Relaxed structures: amorphous Si92Mg8 oxynitride with 55% N

A learned potential made each cell by melting and quenching, and DFT then relaxed it at 0 K.

A cell of the glass, with its volume free (Mg3N34O28Si38), relaxed in r2SCAN+rVV10:
103
Lattice="10.6897 0 0 0 10.6897 0 0 0 10.6897" pbc="T T T"
O 5.116 6.359 0.066
O 3.566 2.478 0.168
Si 9.124 8.293 0.255
Si 7.959 4.203 0.411
O 1.269 3.842 0.686
N 7.593 7.513 0.676
Mg 2.25 8.65 0.659
O 2.557 6.645 0.828
Si 5.372 10.153 0.804
N 8.302 0.96 0.883
O 9.322 3.413 0.875
O 3.778 10.279 1.273
Si 2.554 3.025 1.352
N 9.65 8.949 1.712
Si 9.207 2.14 1.846
O 2.015 1.569 1.854
N 7.486 4.969 1.908
Si 9.083 10.502 2.026
Si 7.429 6.613 2.056
Si 2.352 5.733 2.231
O 6.134 9.739 2.166
O 10.263 0.973 2.301
Si 2.655 0.202 2.4
N 3.115 4.197 2.425
O 1.757 9.546 2.382
N 0.796 6.021 2.929
O 3.474 6.648 3.173
Mg 0.419 8.378 3.239
N 8.589 2.69 3.368
N 8.178 0.024 3.517
Si 7.834 4.257 3.514
O 7.097 7.228 3.461
Si 6.547 10.322 3.624
O 3.254 0.723 3.822
O 5.739 1.023 3.952
Mg 4.343 4.54 4.017
O 9.042 5.294 3.996
Si 10.673 5.329 4.211
N 6.387 4.363 4.35
Si 8.375 1.411 4.587
Si 3.12 7.181 4.638
Si 4.391 1.283 4.853
O 1.592 7.641 4.872
Si 7.173 7.82 5.019
N 6.302 9.296 4.959
O 0.235 9.447 4.991
O 3.967 8.427 5.094
O 8.699 8.318 5.182
N 4.522 2.876 5.621
O 3.473 5.876 5.554
N 0.41 4.883 5.704
N 7.506 2.286 5.812
Si 6.292 3.477 5.764
Si 9.533 9.582 5.858
N 9.085 0.521 5.979
Si 4.938 9.393 5.963
N 4.309 0.236 6.174
N 6.571 6.766 6.211
Si 1.045 8.47 6.254
N 2.242 1.689 7.069
Si 8.571 1.776 7.12
Si 3.554 2.894 7.142
Si 2.903 5.845 7.142
Si 10.339 4.531 7.152
N 2.149 9.47 7.18
Si 3.018 0.207 7.328
N 10.033 2.785 7.32
O 2.661 4.235 7.254
N 6.629 4.239 7.34
N 10.213 8.86 7.252
Si 7.424 5.799 7.439
N 1.677 7.054 7.386
N 5.124 8.811 7.538
N 9.086 5.717 7.552
Si 5.511 7.16 7.561
Si 0.707 1.913 7.953
N 4.238 6.208 8.127
N 4.731 2.594 8.435
O 10.662 0.548 8.505
N 7.55 1.647 8.524
Si 2.024 8.318 8.473
Si 6.41 3.079 8.597
N 6.79 6.869 8.689
Si 10.321 9.664 8.738
N 0.293 4.914 8.821
N 3.694 0.113 8.962
Si 4.487 9.277 9.063
O 1.395 2.614 9.234
Si 9.67 5.88 9.192
O 0.945 9.023 9.546
N 3.275 8.106 9.597
O 2.823 4.976 9.729
O 9.037 9.441 9.743
Si 4.327 1.55 9.774
Si 1.428 4.137 9.784
O 8.443 5.263 10.042
Si 3.655 6.36 9.955
O 10.011 7.144 10.169
Si 6.315 7.37 10.231
Si 7.281 1.484 10.302
N 6.858 3.22 10.298
N 5.647 8.973 10.28
N 5.698 0.887 10.629

A cell of the glass, with its volume free (Mg3N34O28Si38), relaxed in r2SCAN+rVV10:
103
Lattice="10.5799 0 0 0 10.5799 0 0 0 10.5799" pbc="T T T"
N 10.035 3.994 0.023
O 3.519 8.535 0.09
N 10.081 8.893 0.242
Si 1.471 1.169 0.421
Si 5.975 3.767 0.532
O 3.101 1.488 0.641
Si 3.022 7.032 0.597
O 5.876 7.357 0.559
O 2.091 4.262 0.772
Si 8.553 9.42 0.826
O 1.515 10.254 1.016
Si 0.557 3.781 1.234
O 1.566 7.464 1.216
N 5.653 0.46 1.437
O 6.65 4.893 1.544
Si 0.734 8.897 1.495
N 8.487 0.432 1.556
O 0.7 2.115 1.616
N 3.959 5.984 1.627
Si 4.29 1.453 1.716
Si 5.732 6.253 1.726
N 4.772 3.233 1.802
Si 3.356 4.377 1.785
O 8.162 8.318 1.96
O 0.017 4.623 2.459
Si 7.08 0.634 2.578
Mg 10.234 0.709 2.966
O 2.667 3.749 3.093
N 0.294 9.262 3.078
N 6.281 6.874 3.199
Si 7.295 8.277 3.304
O 4.296 1.438 3.373
N 7 2.233 3.368
Si 5.347 2.725 3.531
N 6.931 9.912 3.769
Si 10.091 5.174 3.884
O 10.298 6.755 3.859
N 8.371 4.839 4.113
N 9.69 2.137 4.314
Si 0.539 8.092 4.27
Si 8.265 3.049 4.414
O 2.107 7.595 4.387
Si 7.229 6.123 4.522
Si 2.232 3.969 4.634
O 8.005 7.618 4.652
N 0.597 4.375 4.951
N 3.34 5.24 5.018
N 5.25 3.404 5.11
N 2.021 2.327 5.26
Si 0.292 2.701 5.432
Si 7.012 10.119 5.492
Si 2.763 6.749 5.578
O 6.843 1.11 5.852
Si 4.759 4.91 5.919
N 6.091 6.052 5.858
N 0.213 8.447 5.929
O 8.009 3.282 6.039
O 8.502 9.821 6.034
O 2.518 10.116 6.114
Si 5.659 2.166 6.249
O 3.995 7.589 6.213
Si 2.766 1.179 6.332
N 4.458 1.016 6.479
Si 9.264 8.547 6.637
N 5.995 9.222 6.553
Si 5.549 7.543 6.733
O 0.371 0.294 6.902
O 1.813 6.399 6.875
Si 1.197 9.537 6.877
O 8.469 7.168 7.016
N 10.468 2.693 7.097
Si 8.879 3.203 7.417
N 4.065 5.04 7.511
Si 5.042 10.348 7.532
O 5.97 3.005 7.615
O 2.483 1.863 7.798
Si 2.438 5.441 8.038
Mg 9.711 0.559 8.237
N 9.011 4.706 8.2
O 9.511 9.063 8.245
Si 1.121 2.547 8.331
O 3.987 9.412 8.296
Si 8.797 6.345 8.381
N 8.317 1.971 8.464
N 5.653 7.218 8.456
N 1.48 8.843 8.543
N 1.38 4.267 8.632
Si 6.674 2.132 8.786
N 5.775 0.641 8.858
Si 4.786 5.746 8.906
N 10.389 6.608 9.059
Si 3.033 8.419 9.091
Si 10.448 4.876 9.259
Si 10.578 8.279 9.282
N 3.09 6.559 9.359
N 0.586 1.518 9.615
O 7.928 6.899 9.63
Si 6.632 7.83 9.789
N 5.24 4.619 9.951
N 7.236 9.444 10.238
Si 6.332 0.349 10.445
N 6.762 2.35 10.497
Mg 8.969 2.28 10.505

A cell of the glass, with its volume free (Mg4N34O27Si37), relaxed in r2SCAN+rVV10:
102
Lattice="10.4801 0 0 0 10.4801 0 0 0 10.4801" pbc="T T T"
Si 6.946 8.132 0.034
Si 7.677 3.324 0.303
N 9.285 4.128 0.319
O 10.385 6.277 0.305
Si 0.992 7.433 0.289
N 5.416 7.297 0.446
N 9.651 0.223 0.451
Si 3.391 3.764 0.497
Si 3.873 8.008 0.631
N 3.68 2.12 0.772
O 7.022 4.881 0.754
Si 8.932 5.8 0.918
Si 7.92 0.321 0.956
N 7.338 1.865 1.085
Si 0.294 3.557 1.142
O 4.484 4.836 1.066
N 8.078 7.399 1.066
N 1.886 4.305 1.187
Si 5.753 5.796 1.304
N 2.533 6.979 1.267
N 0.696 8.612 1.527
O 1.635 0.616 1.695
Si 0.267 10.23 1.733
O 3.828 9.129 1.767
Si 2.952 1.473 2.228
O 7.682 9.884 2.274
Si 2.391 5.487 2.437
N 8.855 5.707 2.612
Si 7.819 7.018 2.71
Si 1.663 7.851 2.748
N 10.33 3.485 2.846
O 6.271 6.327 2.784
O 10.112 10.34 3.24
N 3.959 0.594 3.313
O 2.273 2.502 3.296
N 1.103 6.348 3.29
Si 3.936 9.376 3.379
N 3.564 5.277 3.558
Si 6.831 9.547 3.618
Si 9.013 4.42 3.712
O 7.793 8.113 3.933
N 2.419 8.731 4.027
N 5.372 8.782 3.95
Si 0.953 2.992 4.095
O 6.621 0.575 4.189
O 5.172 2.767 4.224
N 7.801 3.54 4.298
Si 5.107 1.174 4.409
Si 10.127 0.313 4.775
Si 0.755 5.864 4.911
Mg 6.049 7.093 4.853
Si 6.367 3.553 5.024
N 0.158 1.889 5.128
Si 4.037 5.251 5.125
N 9.562 5.493 5.055
N 1.371 4.262 5.162
O 5.708 5.088 5.164
O 8.732 0.109 5.604
O 4.15 6.881 5.722
Si 1.786 8.738 5.732
N 0.802 10.122 5.905
O 4.772 0.765 5.962
N 1.288 7.081 6.075
Si 8.759 5.751 6.491
N 3.553 4.412 6.583
N 7.447 6.936 6.57
Si 0.756 1.298 6.668
N 6.238 2.896 6.659
Si 1.913 3.903 6.767
Si 8.574 0.268 7.231
Si 5.663 1.36 7.19
Si 3.864 7.595 7.161
N 2.814 8.93 7.156
N 1.906 2.28 7.311
O 8.342 4.422 7.418
O 7.019 0.48 7.533
N 9.662 6.656 7.637
O 5.312 8.041 7.68
Si 0.849 6.54 7.766
Si 8.501 7.811 7.813
Si 6.834 3.859 7.914
N 1.068 4.864 7.91
Si 6.347 6.807 7.917
O 9.003 9.313 7.853
N 9.857 1.266 7.965
Si 4.076 4.948 8.105
N 5.762 5.241 8.16
O 3.413 6.453 8.27
O 4.767 1.295 8.542
Mg 9.959 3.807 8.68
Si 2.197 9.103 8.766
Mg 2.96 1.825 8.986
N 7.409 7.471 9.047
N 1.172 7.773 9.089
O 1.495 0.098 9.199
N 7.039 2.997 9.29
O 3.548 3.919 9.305
Si 0.044 0.941 9.592
O 3.443 8.89 9.8
O 0.57 2.404 10.25
Mg 5.66 1.607 10.261
O 6.954 9.8 10.437

A cell of the glass, with its volume free (Mg3N32O27Si36), relaxed in r2SCAN+rVV10:
98
Lattice="10.2845 0 0 0 10.2845 0 0 0 10.2845" pbc="T T T"
O 9.638 6.836 0.059
Si 9.816 8.573 0.263
Si 5.316 3.155 0.503
N 1.915 0.633 0.603
N 7.98 1.206 0.633
Si 2.368 9.278 0.643
Si 9.289 2.301 0.766
O 8.76 3.858 0.824
Si 1.019 6.499 0.754
N 1.073 8.2 0.994
Si 7.551 4.916 1.055
Si 4.977 0.186 1.203
N 2.039 3.405 1.283
N 4.608 1.891 1.445
N 8.568 8.906 1.423
Si 4.757 7.602 1.55
N 3.861 9.092 1.513
N 6.136 4.206 1.692
Si 1.649 1.793 1.833
Si 7.769 0.123 1.92
O 8.152 6.143 1.957
N 10.235 1.868 2.131
O 6.232 7.732 2.119
O 1.547 5.902 2.161
O 6.18 10.216 2.286
O 4.279 6.299 2.418
Si 7.815 7.669 2.403
Si 2.052 4.423 2.668
Si 5.148 4.978 2.879
Si 4.21 2.248 3.104
O 3.775 4.009 3.113
N 2.615 1.647 3.237
N 8.144 0.753 3.472
Si 9.78 1.185 3.637
O 8.008 8.299 3.902
N 0.653 0.037 4.063
N 1.135 4.356 4.087
N 5.435 2.067 4.185
O 5.948 4.961 4.257
Si 6.735 1.027 4.468
N 8.635 5.782 4.469
Si 2.101 0.719 4.615
Si 10.198 5.506 4.732
O 9.767 2.35 4.778
O 3.434 10.116 4.926
O 0.704 6.916 5.116
Si 7.178 5.593 5.232
N 6.156 9.868 5.223
Si 0.794 3.143 5.282
Si 7.132 8.464 5.311
Mg 10.084 9.039 5.314
N 6.28 7.053 5.637
O 7.362 1.806 5.835
N 1.943 2.048 5.839
N 3.352 6.495 5.835
Mg 5.78 3.163 5.968
O 10.176 4.362 6.086
Si 4.619 10.045 6.063
Si 1.898 7.349 6.199
O 1.602 8.991 6.309
O 8.415 8.5 6.382
O 4.016 3.656 6.589
N 7.261 4.547 6.551
Si 4.83 7.168 6.551
O 9.504 0.228 6.713
Si 3.49 5.114 6.929
O 4.329 1.137 6.976
Si 8.41 1.38 7.024
Si 8.784 4.286 7.132
N 4.549 8.716 7.061
Si 2.828 1.821 7.345
O 1.926 4.849 7.384
O 8.976 2.759 7.639
N 1.312 7.298 7.81
N 4.722 5.981 7.853
Si 8.649 9.309 7.908
N 1.809 0.522 8.048
Si 1.429 9.096 8.108
N 7.615 0.417 8.199
N 9.462 5.451 8.213
Si 0.924 5.763 8.314
O 7.9 7.923 8.706
N 2.493 2.706 8.89
Mg 4.612 8.827 9.001
N 10.072 9.233 8.982
Si 8.387 6.431 9.114
Si 1.439 1.427 9.401
Si 5.274 5.714 9.434
O 2.657 8.846 9.359
Si 6.838 0.992 9.591
O 6.228 2.556 9.563
O 0.013 2.128 9.788
N 7.033 5.599 9.802
N 1.591 5.43 9.863
Si 2.621 3.995 10.02
N 5.599 10.226 9.975
N 4.318 4.405 10.096
O 4.818 7.136 10.239

A cell of the glass, with its volume free (Mg3N34O28Si38), relaxed in r2SCAN+rVV10:
103
Lattice="10.7562 0 0 0 10.7562 0 0 0 10.7562" pbc="T T T"
O 9.119 8.927 0.14
Si 6.779 4.465 0.439
N 10.021 3.123 0.548
Si 7.266 1.729 0.641
Si 9.879 4.899 0.561
N 5.719 1.045 0.714
Si 10.108 7.617 0.657
Si 1.316 10.064 0.742
N 0.736 8.463 0.91
Si 9.294 10.434 0.889
Si 1.826 4.157 1.02
N 8.19 5.281 0.958
Si 4.605 7.711 1.02
N 5.305 9.282 1.043
N 0.08 0.438 1.086
O 3.057 7.403 1.294
O 3.238 4.715 1.497
O 0.533 5.071 1.533
Si 0.12 2.047 1.784
O 1.593 2.723 1.766
N 5.888 4.019 1.88
O 5.155 6.497 2.003
Si 5.348 10.678 2.046
Si 1.917 8.16 2.121
N 2.35 9.824 2.085
N 9.728 6.946 2.246
N 7.664 2.1 2.322
Si 4.577 4.988 2.332
N 8.612 10.278 2.45
Si 8.205 6.129 2.461
O 4.139 0.83 2.674
Si 6.919 3.443 3.122
N 7.359 7.45 3.206
Si 8.648 1.109 3.298
Si 7.612 9.192 3.338
N 10.226 1.758 3.392
Si 2.959 10.719 3.404
N 7.997 4.754 3.493
Si 0.084 6.56 3.519
N 1.537 7.338 3.544
N 6.144 10.056 3.488
O 1.801 0.912 3.95
O 4.267 4.631 3.902
N 3.554 9.791 4.615
N 6.248 2.949 4.683
Si 6.614 7.138 4.727
Si 0.489 1.233 4.797
N 10.243 5.643 4.757
O 8.299 9.086 4.857
Si 5.163 9.563 4.902
N 8.215 0.989 4.963
Si 8.665 5.016 5.04
Mg 2.974 7.933 5.062
N 5.228 7.851 5.144
Si 4.755 3.692 5.17
N 7.398 6.051 5.744
Si 8.889 10.365 5.71
Si 7.449 2.292 5.822
O 3.636 2.689 5.792
N 10.6 10.37 5.771
N 0.85 2.437 5.887
N 8.664 3.572 6.013
Mg 0.334 4.389 6.211
O 5.02 4.782 6.346
O 5.784 10.282 6.256
O 1.725 8.293 6.429
Si 2.29 2.512 6.732
Si 0.372 8.969 6.748
Si 6.347 5.463 6.986
O 8.286 10.25 7.207
N 6.86 1.697 7.393
O 2.053 4.003 7.496
Si 6.676 10.678 7.546
Si 8.782 4.088 7.691
N 9.892 5.295 7.677
O 2.489 1.339 7.864
O 5.89 6.69 7.927
N 10.192 8.213 7.949
N 7.086 4.324 8.007
O 1.412 6.328 8.521
Si 10.539 6.585 8.546
O 9.159 2.809 8.625
Si 6.542 2.842 8.692
Si 2.264 4.997 8.792
O 3.799 5.403 8.873
Mg 8.564 9.104 8.857
N 6.632 9.75 8.969
O 5.021 2.411 9.124
Si 5.048 6.333 9.261
Si 1.913 1.053 9.363
O 0.394 1.596 9.368
O 4.295 10.579 9.573
O 1.748 10.284 9.935
Si 9.716 2.087 9.958
Si 5.342 9.381 9.987
O 1.781 4.236 10.149
N 4.768 7.753 10.055
Si 4.527 1.303 10.219
N 7.176 3.053 10.335
O 5.85 5.405 10.311
N 10.08 6.35 10.251
O 2.96 1.743 10.446
N 8.581 0.858 10.619

A cell of the glass, with its volume free (Mg4N34O27Si37), relaxed in r2SCAN+rVV10:
102
Lattice="10.7069 0 0 0 10.7069 0 0 0 10.7069" pbc="T T T"
N 2.098 2.615 0.246
Si 6.669 3.017 0.367
Si 0.599 1.925 0.517
Si 3.719 2.278 0.631
N 10.146 3.292 0.6
Si 3.004 7.706 0.766
O 1.456 8.326 0.756
O 3.936 0.698 0.965
N 6.683 4.571 1.038
O 4.108 8.827 1.002
Mg 10.233 7.514 1.074
N 8.716 5.934 1.15
N 7.648 1.81 1.276
N 0.635 5.631 1.501
Si 9.942 4.734 1.602
O 9.538 9.232 1.601
O 6.215 10.056 1.671
Si 9.197 2.389 1.776
O 5.883 6.889 1.841
Si 4.563 10.163 1.789
O 4.035 3.075 2.034
Si 7.123 5.857 2.033
N 3.173 6.488 1.955
N 10.538 1.277 2.112
Si 7.106 0.527 2.347
Si 10.028 10.32 2.633
Si 1.784 5.78 2.707
N 9.301 3.728 2.937
Si 4.635 6.543 2.857
O 5.851 1.243 3.096
N 3.857 10.109 3.373
N 8.43 0.161 3.461
Si 3.681 3.718 3.457
N 0.707 9.71 3.52
N 2.054 4.266 3.559
O 4.659 5.03 3.619
N 7.344 5.718 3.663
Mg 0.543 2.5 3.881
Si 2.249 10.336 4.018
Si 8.134 4.278 4.099
O 6.973 3.199 4.153
N 1.24 6.632 4.151
N 4.658 7.429 4.223
Si 5.869 2.086 4.457
O 2.1 1.154 4.687
N 4.265 2.684 4.746
Si 1.081 8.308 4.654
Si 4.133 8.909 4.659
O 8.356 7.731 4.875
Si 8.21 0.446 5.172
O 0.214 3.859 5.211
Si 1.312 5.195 5.178
N 2.501 9.08 5.167
Si 7.543 6.373 5.256
O 9.54 1.464 5.524
N 6.659 1.093 5.593
N 8.529 4.973 5.62
Mg 4.419 5.898 5.589
Si 3.206 1.822 5.819
O 10.7 8.498 5.809
O 2.741 4.862 5.986
O 5.107 9.234 5.975
Si 9.139 8.439 6.096
Si 9.945 4.547 6.407
N 8.39 9.923 6.365
O 0.375 5.706 6.549
N 6.333 6.541 6.479
O 4.249 0.974 6.743
O 2.043 2.571 6.726
Si 5.149 7.97 6.985
Si 5.863 1.169 7.118
Si 9.897 1.66 7.153
N 3.764 7.074 7.204
O 8.965 7.405 7.321
Si 2.636 3.961 7.409
O 0.301 0.574 7.617
N 9.595 3.339 7.555
O 4.09 3.352 7.698
N 6.408 2.722 7.796
Si 8.001 10.36 8.019
O 6.381 10.663 8.098
N 8.62 1.223 8.208
Si 8.05 2.818 8.333
Si 6.444 6.461 8.307
O 5.991 8.065 8.399
Si 3.516 6.198 8.625
N 2.307 4.948 8.682
Si 5.266 3.631 8.776
N 5.22 5.387 8.912
Si 9.172 7.609 8.929
O 1.185 9.366 9.012
N 9.109 9.424 8.98
Si 10.644 10.401 8.992
N 7.847 6.43 9.304
N 10.544 7.101 9.721
N 7.747 3.629 9.791
Si 1.277 7.949 9.786
N 2.851 7.21 9.856
O 0.083 0.753 10.222
N 5.101 2.75 10.319
Mg 1.428 4.596 10.441
Si 7.818 5.198 10.486
